Relaxed surfaces of TaRu2 (I4/mmm)

Miller indices refer to the conventional cell with roughly a = 2.8 Å, c = 11.2 Å. A slab's termination, or an adsorbate's site, needn't be the most stable one. Unless it was free, the lattice is the bulk crystal's, which may come from another functional.

A (105) slab (18 Ru and 9 Ta atoms), relaxed in r2SCAN+rVV10:
27
Lattice="2.7536 0 0 -1.3768 9.0767 0 0 0 30.667" pbc="T T F"
Ru 0 2.58 7.822
Ta 1.377 4.973 8.226
Ru 0 7.242 8.932
Ru 0 0.363 9.248
Ta 1.377 2.848 9.982
Ru 0 5.237 10.648
Ru 1.377 7.388 11.069
Ta 1.377 0.704 11.662
Ru 0 3.137 12.457
Ru 1.377 5.285 12.859
Ta 0 7.729 13.545
Ru 0 1.053 14.245
Ru 1.377 3.2 14.633
Ta 0 5.623 15.333
Ru 1.377 8.047 16.034
Ru 1.377 1.117 16.422
Ta 0 3.518 17.122
Ru 1.377 5.961 17.808
Ru 0 8.109 18.21
Ta 0 1.466 19.005
Ru 1.377 3.858 19.598
Ru 0 6.01 20.019
Ta 1.377 8.398 20.684
Ru 1.377 1.807 21.419
Ru 0 4.004 21.735
Ta 1.377 6.273 22.441
Ru 0 8.667 22.845
